Relaxed structures from a DFT study of As on B's site at the coherent twin boundary on (111) in BN (F-43m)

They can include metastable forms and reference structures, such as a clean host or a free molecule. Learned potentials proposed many of the starting structures, and made any amorphous part.

A guest at one site (AsB191N192), relaxed in r2SCAN:
384
Lattice="7.6573 -4.4209 0 0 8.8419 0 0 0 33.382" pbc="T T T"
N 7.65 -4.417 1.532
N 3.822 -2.207 1.532
N 6.374 -2.207 1.532
N 2.545 0.004 1.532
N 5.098 0.004 1.532
N 7.65 0.004 1.532
N 1.269 2.214 1.532
N 3.821 2.214 1.532
N 6.374 2.214 1.532
N 2.545 4.425 1.532
N 5.098 4.425 1.532
N 1.269 6.635 1.532
B 5.098 -2.943 2.05
B 7.65 -2.943 2.051
B 1.269 -0.733 2.051
B 3.821 -0.733 2.051
B 6.373 -0.733 2.05
B 2.545 1.478 2.051
B 5.097 1.478 2.05
B 7.649 1.478 2.05
B 1.269 3.688 2.051
B 3.821 3.688 2.05
B 6.373 3.688 2.051
B 2.545 5.899 2.05
N 5.096 -2.942 3.611
N 7.648 -2.942 3.611
N 1.267 -0.732 3.611
N 3.819 -0.732 3.612
N 6.371 -0.732 3.611
N 2.543 1.479 3.611
N 5.095 1.479 3.61
N 7.647 1.479 3.61
N 1.267 3.689 3.611
N 3.819 3.69 3.61
N 6.372 3.689 3.611
N 2.543 5.9 3.61
B 6.371 -3.678 4.13
B 2.543 -1.468 4.13
B 5.095 -1.468 4.13
B 7.647 -1.469 4.13
B 1.266 0.742 4.131
B 3.819 0.742 4.13
B 6.37 0.742 4.128
B 2.543 2.953 4.13
B 5.094 2.953 4.129
B 7.647 2.952 4.13
B 1.266 5.163 4.129
B 3.819 5.164 4.128
N 6.369 -3.677 5.691
N 2.541 -1.467 5.691
N 5.093 -1.468 5.692
N 7.645 -1.467 5.691
N 1.265 0.743 5.691
N 3.817 0.743 5.691
N 6.367 0.742 5.687
N 2.541 2.954 5.69
N 5.092 2.954 5.688
N 7.645 2.953 5.69
N 1.264 5.165 5.688
N 3.817 5.166 5.687
B 7.645 -4.415 6.21
B 3.817 -2.203 6.21
B 6.369 -2.204 6.212
B 2.541 0.006 6.209
B 5.092 0.006 6.21
B 7.642 0.008 6.206
B 1.264 2.217 6.21
B 3.817 2.218 6.209
B 6.367 2.214 6.206
B 2.542 4.43 6.206
B 5.09 4.429 6.206
B 1.264 6.637 6.209
N 3.817 -2.201 7.774
N 6.368 -2.203 7.775
N 2.54 0.006 7.77
N 5.091 0.005 7.774
N 7.639 0.013 7.763
N 1.264 2.221 7.769
N 3.816 2.218 7.769
N 6.364 2.212 7.762
N 2.542 4.435 7.762
N 5.084 4.43 7.763
N 7.641 4.426 7.769
N 1.263 6.638 7.769
B 7.644 -2.94 8.297
B 3.816 -0.73 8.299
B 6.368 -0.729 8.299
B 2.543 1.481 8.289
B 5.089 1.476 8.295
B 7.641 1.484 8.293
B 1.261 3.712 8.277
B 3.812 3.693 8.293
B 6.349 3.682 8.277
B 2.542 5.906 8.295
B 5.091 5.902 8.299
B 1.265 8.109 8.289
N 1.263 3.734 9.827
N 6.331 3.67 9.827
N 7.648 -2.943 9.878
N 3.814 -0.729 9.88
N 6.368 -0.728 9.877
N 2.548 1.485 9.862
N 5.087 1.472 9.873
N 7.639 1.486 9.873
N 3.808 3.693 9.873
N 2.545 5.91 9.873
N 5.09 5.901 9.877
N 1.263 8.103 9.862
B 1.295 2.28 10.331
B 7.606 4.369 10.331
B 3.818 -2.199 10.408
B 6.368 -2.203 10.401
B 2.534 0.01 10.395
B 5.09 0.003 10.408
B 7.641 0.02 10.396
B 3.82 2.217 10.399
B 6.353 2.202 10.393
B 2.545 4.449 10.393
B 5.079 4.425 10.396
B 1.266 6.635 10.399
N 1.371 2.476 11.811
N 7.474 4.205 11.811
N 3.825 -2.197 11.979
N 6.368 -2.204 11.957
N 2.564 -0.007 11.972
N 5.091 -0.004 11.979
N 7.637 0.029 11.971
N 3.831 2.219 11.971
N 6.341 2.167 11.973
N 5.069 4.423 11.971
N 2.569 4.477 11.973
N 1.27 6.624 11.971
B 5.098 -1.47 12.499
B 7.652 -1.441 12.491
B 3.83 0.746 12.513
B 6.36 0.728 12.501
B 5.096 2.942 12.501
B 7.616 2.866 12.468
B 2.601 3.023 12.468
B 6.35 5.146 12.491
B 1.276 5.167 12.501
B 3.825 5.18 12.501
B 2.545 7.362 12.513
As 0.985 0.904 12.631
N 5.118 -1.482 14.074
N 3.853 0.731 14.087
N 6.389 0.733 14.075
N 2.559 2.939 14.07
N 5.111 2.94 14.072
N 0.017 2.959 14.086
N 6.379 5.136 14.086
N 1.285 5.156 14.072
N 3.836 5.152 14.075
N 2.569 7.349 14.087
N 0.01 7.367 14.07
N 1.394 0.668 14.392
B 3.847 -0.748 14.605
B 6.394 -0.737 14.604
B 0.007 1.469 14.637
B 5.124 1.469 14.602
B 1.286 3.684 14.603
B 3.839 3.678 14.598
B 6.386 3.675 14.603
B 0.01 5.888 14.598
B 2.566 5.88 14.602
B 5.111 5.883 14.604
B 2.62 1.463 14.689
B 1.318 8.051 14.689
N 5.116 -2.953 16.171
N 3.842 -0.745 16.172
N 6.391 -0.744 16.171
N 0.001 1.473 16.204
N 2.597 1.485 16.228
N 5.123 1.469 16.173
N 1.291 3.677 16.171
N 3.845 3.679 16.169
N 6.394 3.675 16.171
N 0.012 5.883 16.169
N 2.565 5.881 16.173
N 1.289 8.06 16.228
B 6.389 -2.215 16.704
B 2.573 -0.012 16.719
B 5.119 -0.006 16.693
B 1.292 2.21 16.711
B 3.857 2.213 16.718
B 6.397 2.202 16.692
B 0.011 4.411 16.69
B 2.567 4.411 16.692
B 5.119 4.415 16.69
B 1.288 6.605 16.718
B 3.84 6.622 16.693
B 0.008 8.828 16.711
N 6.388 -2.215 18.264
N 2.568 -0.009 18.27
N 5.117 -0.006 18.257
N 1.289 2.206 18.267
N 3.851 2.209 18.272
N 6.395 2.203 18.258
N 0.011 4.412 18.256
N 2.566 4.412 18.258
N 5.118 4.415 18.256
N 1.288 6.612 18.272
N 3.839 6.624 18.257
N 0.01 8.833 18.267
B 6.391 -3.69 18.781
B 5.114 -1.48 18.78
B 1.288 0.73 18.784
B 3.845 0.731 18.785
B 6.393 0.73 18.777
B 0.01 2.941 18.781
B 2.567 2.942 18.784
B 5.121 2.943 18.783
B 1.288 5.145 18.783
B 3.841 5.15 18.777
B 0.012 7.357 18.784
B 2.565 7.357 18.785
N 6.39 -3.69 20.342
N 5.113 -1.479 20.341
N 1.286 0.731 20.343
N 3.84 0.731 20.343
N 6.391 0.73 20.339
N 0.009 2.941 20.342
N 2.564 2.942 20.343
N 5.118 2.943 20.343
N 1.286 5.148 20.343
N 3.839 5.151 20.339
N 0.01 7.361 20.343
N 2.563 7.36 20.343
B 5.114 -2.953 20.86
B 3.838 -0.743 20.862
B 6.39 -0.742 20.86
B 0.009 1.468 20.861
B 2.563 1.468 20.861
B 5.116 1.468 20.861
B 1.286 3.677 20.862
B 3.84 3.679 20.861
B 6.391 3.679 20.862
B 0.01 5.887 20.861
B 2.562 5.887 20.861
B 1.286 8.098 20.861
N 5.112 -2.952 22.42
N 1.284 -0.742 22.421
N 3.836 -0.742 22.421
N 6.389 -0.742 22.42
N 0.008 1.469 22.421
N 2.561 1.469 22.421
N 5.113 1.469 22.421
N 1.284 3.678 22.422
N 3.837 3.679 22.421
N 6.39 3.68 22.422
N 0.008 5.889 22.421
N 2.56 5.889 22.421
B 3.836 -2.215 22.94
B 6.388 -2.215 22.939
B 0.007 -0.004 22.94
B 2.56 -0.005 22.94
B 5.112 -0.004 22.94
B 1.283 2.206 22.94
B 3.836 2.206 22.94
B 6.389 2.206 22.94
B 0.007 4.416 22.94
B 2.56 4.416 22.94
B 5.112 4.417 22.94
B 1.284 6.626 22.94
N 3.834 -2.214 24.499
N 6.386 -2.214 24.499
N 0.006 -0.003 24.5
N 2.558 -0.004 24.5
N 5.11 -0.003 24.499
N 1.282 2.207 24.5
N 3.834 2.207 24.499
N 6.387 2.207 24.5
N 0.005 4.417 24.5
N 2.558 4.417 24.5
N 5.11 4.418 24.5
N 1.282 6.628 24.499
B 6.386 -3.687 25.023
B 2.557 -1.477 25.023
B 5.11 -1.477 25.023
B 1.281 0.734 25.023
B 3.834 0.734 25.023
B 6.386 0.734 25.023
B 0.005 2.944 25.023
B 2.557 2.944 25.023
B 5.11 2.944 25.023
B 1.281 5.154 25.023
B 3.834 5.155 25.023
B 0.005 7.365 25.023
N 6.384 -3.686 26.596
N 2.555 -1.476 26.596
N 5.108 -1.476 26.596
N 1.279 0.735 26.596
N 3.831 0.735 26.596
N 6.384 0.735 26.596
N 0.003 2.945 26.596
N 2.555 2.945 26.596
N 5.108 2.945 26.596
N 1.279 5.156 26.596
N 3.831 5.156 26.596
N 0.003 7.366 26.596
B 3.831 -2.212 27.117
B 6.383 -2.212 27.117
B 0.002 -0.002 27.117
B 2.555 -0.002 27.117
B 5.107 -0.002 27.117
B 1.278 2.209 27.117
B 3.831 2.209 27.117
B 6.383 2.209 27.117
B 0.002 4.419 27.117
B 2.555 4.419 27.117
B 5.107 4.419 27.117
B 1.278 6.63 27.117
N 3.829 -2.211 28.676
N 6.381 -2.211 28.676
N 0 -0.001 28.676
N 2.553 -0.001 28.676
N 5.105 -0.001 28.676
N 1.277 2.21 28.676
N 3.829 2.21 28.676
N 6.381 2.21 28.676
N 0 4.42 28.676
N 2.553 4.42 28.676
N 5.105 4.42 28.676
N 1.277 6.631 28.676
B 5.105 -2.948 29.195
B 1.276 -0.737 29.195
B 3.828 -0.737 29.195
B 6.381 -0.737 29.195
B 0 1.473 29.195
B 2.552 1.473 29.195
B 5.105 1.473 29.195
B 1.276 3.684 29.195
B 3.828 3.684 29.195
B 6.381 3.684 29.195
B 0 5.894 29.195
B 2.552 5.894 29.195
N 5.103 -2.947 30.756
N 7.655 -2.947 30.756
N 1.274 -0.736 30.756
N 3.827 -0.736 30.756
N 6.379 -0.736 30.756
N 2.55 1.474 30.756
N 5.103 1.474 30.756
N 7.655 1.474 30.756
N 1.274 3.685 30.756
N 3.827 3.685 30.756
N 6.379 3.685 30.756
N 2.55 5.895 30.756
B 6.378 -3.683 31.274
B 2.55 -1.472 31.275
B 5.102 -1.473 31.274
B 7.655 -1.473 31.274
B 1.274 0.738 31.275
B 3.826 0.738 31.275
B 6.378 0.738 31.274
B 2.55 2.948 31.274
B 5.102 2.948 31.274
B 7.655 2.948 31.274
B 1.273 5.159 31.274
B 3.826 5.159 31.274
N 6.377 -3.682 32.835
N 2.548 -1.471 32.835
N 5.1 -1.471 32.835
N 7.653 -1.471 32.835
N 1.272 0.739 32.835
N 3.824 0.739 32.835
N 6.376 0.739 32.835
N 2.548 2.95 32.835
N 5.1 2.95 32.835
N 7.653 2.95 32.835
N 1.272 5.16 32.835
N 3.824 5.16 32.835
B 7.652 -4.418 33.354
B 3.824 -2.208 33.354
B 6.376 -2.208 33.353
B 2.547 0.003 33.354
B 5.1 0.002 33.354
B 7.652 0.003 33.354
B 1.271 2.213 33.354
B 3.823 2.213 33.353
B 6.376 2.213 33.354
B 2.547 4.424 33.354
B 5.1 4.424 33.354
B 1.271 6.634 33.353

A guest at one site (AsB191N192), relaxed in r2SCAN:
384
Lattice="7.6573 -4.4209 0 0 8.8419 0 0 0 33.382" pbc="T T T"
N 6.326 -2.196 1.546
N 7.617 0.04 1.546
N 6.436 2.225 1.546
N 5.145 4.461 1.546
N 1.262 6.576 1.546
N 3.843 6.576 1.546
N 2.552 -0.322 1.565
N 0.015 0.009 1.55
N 5.089 0.009 1.55
N 0.998 2.371 1.565
N 4.107 2.371 1.564
N 2.552 4.403 1.55
As 2.552 1.474 1.698
B 5.105 -2.947 2.065
B 7.565 -2.918 2.092
B 3.849 -0.832 2.092
B 6.359 -0.724 2.069
B 5.197 1.503 2.092
B 1.204 3.749 2.092
B 3.901 3.749 2.092
B 6.403 3.697 2.07
B 0 5.894 2.065
B 2.552 5.869 2.069
B 1.256 8.01 2.092
N 5.105 -2.947 3.646
N 7.64 -2.946 3.649
N 3.836 -0.753 3.649
N 6.377 -0.735 3.641
N 5.123 1.475 3.649
N 1.266 3.698 3.649
N 3.839 3.698 3.649
N 6.385 3.686 3.641
N 0 5.894 3.646
N 2.552 5.89 3.641
N 1.269 8.089 3.649
N 2.552 1.473 3.659
B 5.109 -1.479 4.171
B 7.65 -1.47 4.167
B 1.264 0.73 4.156
B 3.841 0.73 4.156
B 6.388 0.735 4.171
B 7.653 2.942 4.171
B 2.552 2.961 4.157
B 5.112 2.951 4.167
B 1.274 5.164 4.171
B 3.831 5.164 4.171
B 6.375 5.156 4.171
B 2.552 7.359 4.167
N 5.107 -1.475 5.731
N 7.656 -1.473 5.728
N 1.274 0.735 5.722
N 3.831 0.735 5.722
N 6.383 0.735 5.731
N 5.107 2.948 5.728
N 7.655 2.946 5.731
N 2.552 2.95 5.722
N 1.276 5.16 5.731
N 3.829 5.16 5.731
N 6.379 5.156 5.731
N 2.552 7.366 5.728
B 2.552 -0.001 6.243
B 5.107 -0.001 6.248
B 1.275 2.211 6.243
B 3.829 2.211 6.243
B 2.552 4.423 6.248
B 7.655 4.42 6.248
B 3.829 -2.21 6.251
B 6.381 -2.211 6.251
B 6.381 2.21 6.251
B 0.001 4.421 6.251
B 5.104 4.421 6.251
B 1.276 6.631 6.251
N 3.829 -2.21 7.811
N 6.381 -2.211 7.811
N 0 0 7.809
N 2.552 0 7.806
N 5.105 0 7.809
N 1.277 2.21 7.806
N 3.828 2.21 7.806
N 6.381 2.21 7.811
N 0 4.421 7.811
N 2.552 4.421 7.809
N 5.104 4.421 7.811
N 1.276 6.632 7.811
B 5.105 -2.947 8.335
B 1.276 -0.737 8.334
B 3.829 -0.737 8.334
B 6.381 -0.737 8.335
B 0 1.473 8.334
B 2.552 1.473 8.331
B 5.104 1.473 8.334
B 1.277 3.684 8.334
B 3.828 3.684 8.334
B 6.381 3.684 8.335
B 0 5.894 8.335
B 2.552 5.895 8.335
N 5.105 -2.947 9.909
N 1.277 -0.737 9.908
N 3.828 -0.737 9.908
N 6.381 -0.737 9.908
N 0 1.474 9.908
N 2.552 1.473 9.906
N 5.105 1.474 9.908
N 1.276 3.684 9.908
N 3.829 3.684 9.908
N 6.381 3.684 9.908
N 0 5.894 9.909
N 2.552 5.894 9.908
B 3.829 -2.211 10.431
B 6.381 -2.211 10.431
B 0 0 10.431
B 2.552 0 10.431
B 5.105 0 10.431
B 1.276 2.21 10.431
B 3.828 2.21 10.431
B 6.381 2.21 10.431
B 0 4.421 10.431
B 2.552 4.42 10.431
B 5.105 4.421 10.431
B 1.276 6.631 10.431
N 3.829 -2.211 11.991
N 6.381 -2.211 11.991
N 0 0 11.991
N 2.552 0 11.991
N 5.105 0 11.991
N 1.276 2.21 11.991
N 3.829 2.21 11.991
N 6.381 2.21 11.991
N 0 4.421 11.991
N 2.552 4.421 11.991
N 5.105 4.421 11.991
N 1.276 6.631 11.991
B 6.381 -3.684 12.512
B 2.552 -1.474 12.512
B 5.105 -1.474 12.512
B 1.276 0.737 12.512
B 3.829 0.737 12.512
B 6.381 0.737 12.512
B 0 2.947 12.512
B 2.552 2.947 12.512
B 5.105 2.947 12.512
B 1.276 5.158 12.512
B 3.829 5.158 12.512
B 0 7.368 12.512
N 6.381 -3.684 14.073
N 2.552 -1.474 14.073
N 5.105 -1.474 14.073
N 1.276 0.737 14.073
N 3.829 0.737 14.073
N 6.381 0.737 14.073
N 0 2.947 14.073
N 2.552 2.947 14.073
N 5.105 2.947 14.073
N 1.276 5.158 14.073
N 3.829 5.158 14.073
N 0 7.368 14.073
B 5.105 -2.947 14.593
B 1.276 -0.737 14.593
B 3.829 -0.737 14.593
B 6.381 -0.737 14.593
B 0 1.473 14.593
B 2.552 1.473 14.593
B 5.105 1.473 14.593
B 1.276 3.684 14.593
B 3.829 3.684 14.593
B 6.381 3.684 14.593
B 0 5.894 14.593
B 2.552 5.894 14.593
N 5.105 -2.948 16.155
N 1.276 -0.737 16.155
N 3.829 -0.737 16.155
N 6.381 -0.737 16.155
N 0 1.473 16.155
N 2.552 1.473 16.155
N 5.105 1.473 16.155
N 1.276 3.684 16.155
N 3.829 3.684 16.155
N 6.381 3.684 16.155
N 0 5.894 16.155
N 2.552 5.894 16.155
B 3.829 -2.211 16.675
B 6.381 -2.211 16.675
B 0 0 16.675
B 2.552 0 16.675
B 5.105 0 16.675
B 1.276 2.21 16.675
B 3.829 2.21 16.675
B 6.381 2.21 16.675
B 0 4.421 16.675
B 2.552 4.421 16.675
B 5.105 4.421 16.675
B 1.276 6.631 16.675
N 3.829 -2.211 18.236
N 6.381 -2.211 18.236
N 0 0 18.236
N 2.552 0 18.236
N 5.105 0 18.236
N 1.276 2.21 18.236
N 3.829 2.21 18.236
N 6.381 2.21 18.236
N 0 4.421 18.236
N 2.552 4.421 18.236
N 5.105 4.421 18.236
N 1.276 6.631 18.236
B 6.381 -3.684 18.757
B 2.552 -1.474 18.757
B 5.105 -1.474 18.757
B 1.276 0.737 18.757
B 3.829 0.737 18.757
B 6.381 0.737 18.757
B 0 2.947 18.757
B 2.552 2.947 18.757
B 5.105 2.947 18.757
B 1.276 5.158 18.757
B 3.829 5.158 18.757
B 0 7.368 18.757
N 6.381 -3.684 20.318
N 2.552 -1.474 20.318
N 5.105 -1.474 20.318
N 1.276 0.737 20.318
N 3.829 0.737 20.318
N 6.381 0.737 20.318
N 0 2.947 20.318
N 2.552 2.947 20.318
N 5.105 2.947 20.318
N 1.276 5.158 20.318
N 3.829 5.158 20.318
N 0 7.368 20.318
B 5.105 -2.948 20.838
B 1.276 -0.737 20.838
B 3.829 -0.737 20.838
B 6.381 -0.737 20.838
B 0 1.473 20.838
B 2.552 1.473 20.838
B 5.105 1.473 20.838
B 1.276 3.684 20.838
B 3.829 3.684 20.838
B 6.381 3.684 20.838
B 0 5.894 20.838
B 2.552 5.894 20.838
N 5.105 -2.948 22.4
N 1.276 -0.737 22.4
N 3.829 -0.737 22.4
N 6.381 -0.737 22.4
N 0 1.473 22.4
N 2.552 1.473 22.4
N 5.105 1.473 22.4
N 1.276 3.684 22.4
N 3.829 3.684 22.4
N 6.381 3.684 22.4
N 0 5.894 22.4
N 2.552 5.894 22.4
B 3.829 -2.211 22.92
B 6.381 -2.211 22.92
B 0 0 22.92
B 2.552 0 22.92
B 5.105 0 22.92
B 1.276 2.21 22.92
B 3.829 2.21 22.92
B 6.381 2.21 22.92
B 0 4.421 22.92
B 2.552 4.421 22.92
B 5.105 4.421 22.92
B 1.276 6.631 22.92
N 3.829 -2.211 24.481
N 6.381 -2.211 24.481
N 0 0 24.481
N 2.552 0 24.481
N 5.105 0 24.481
N 1.276 2.21 24.481
N 3.829 2.21 24.481
N 6.381 2.21 24.481
N 0 4.421 24.481
N 2.552 4.421 24.481
N 5.105 4.421 24.481
N 1.276 6.631 24.481
B 6.381 -3.684 25.006
B 2.552 -1.474 25.006
B 5.105 -1.474 25.006
B 1.276 0.737 25.006
B 3.829 0.737 25.006
B 6.381 0.737 25.006
B 0 2.947 25.006
B 2.552 2.947 25.006
B 5.105 2.947 25.006
B 1.276 5.157 25.006
B 3.829 5.157 25.006
B 0 7.368 25.006
N 6.381 -3.684 26.579
N 2.552 -1.474 26.58
N 5.105 -1.474 26.579
N 1.277 0.737 26.579
N 3.828 0.737 26.579
N 6.381 0.737 26.579
N 0 2.947 26.58
N 2.552 2.947 26.579
N 5.105 2.947 26.58
N 1.276 5.157 26.579
N 3.829 5.157 26.579
N 0 7.368 26.579
B 3.829 -2.211 27.103
B 6.381 -2.21 27.103
B 0.001 0 27.102
B 2.552 0 27.103
B 5.104 0 27.102
B 1.277 2.21 27.103
B 3.828 2.21 27.103
B 6.381 2.21 27.103
B 0 4.421 27.103
B 2.552 4.42 27.102
B 5.105 4.421 27.103
B 1.276 6.631 27.103
N 6.38 -2.21 28.663
N 0.001 0.001 28.662
N 2.552 0 28.664
N 5.104 0.001 28.662
N 7.656 0 28.663
N 1.276 2.21 28.664
N 3.829 2.21 28.664
N 6.382 2.211 28.663
N 2.552 4.419 28.661
N 5.106 4.421 28.663
N 1.276 6.63 28.663
N 3.829 6.63 28.663
B 5.105 -2.947 29.184
B 1.277 -0.738 29.183
B 3.828 -0.738 29.183
B 6.378 -0.735 29.182
B 0 1.475 29.183
B 2.552 1.473 29.187
B 5.105 1.475 29.183
B 1.275 3.684 29.183
B 3.83 3.684 29.183
B 6.384 3.686 29.182
B 0 5.894 29.184
B 2.552 5.891 29.182
N 5.105 -2.947 30.748
N 7.655 -2.945 30.744
N 3.827 -0.74 30.744
N 6.375 -0.733 30.742
N 5.107 1.476 30.744
N 1.273 3.684 30.744
N 3.832 3.684 30.744
N 6.388 3.688 30.742
N 0 5.894 30.748
N 2.552 5.887 30.742
N 1.278 8.102 30.744
N 2.552 1.473 30.752
B 6.384 -3.681 31.267
B 5.101 -1.473 31.267
B 7.647 -1.468 31.26
B 1.27 0.733 31.265
B 3.835 0.733 31.265
B 6.378 0.74 31.267
B 2.552 2.955 31.265
B 5.116 2.953 31.26
B 1.275 5.154 31.267
B 3.83 5.154 31.267
B 0.004 7.369 31.267
B 2.552 7.356 31.26
N 6.383 -3.678 32.834
N 5.098 -1.475 32.834
N 7.634 -1.46 32.813
N 1.257 0.726 32.828
N 3.848 0.726 32.828
N 6.379 0.743 32.834
N 2.553 2.969 32.828
N 5.128 2.961 32.813
N 1.272 5.152 32.834
N 3.833 5.152 32.834
N 2.553 7.341 32.813
N 0.007 7.367 32.834
B 2.553 -0.027 33.34
B 1.253 2.224 33.34
B 3.852 2.224 33.34
B 6.366 -2.204 33.352
B 5.106 -0.001 33.354
B 7.645 0.01 33.352
B 6.396 2.216 33.352
B 2.552 4.422 33.354
B 5.118 4.431 33.352
B 7.656 4.42 33.354
B 1.274 6.615 33.352
B 3.831 6.615 33.352
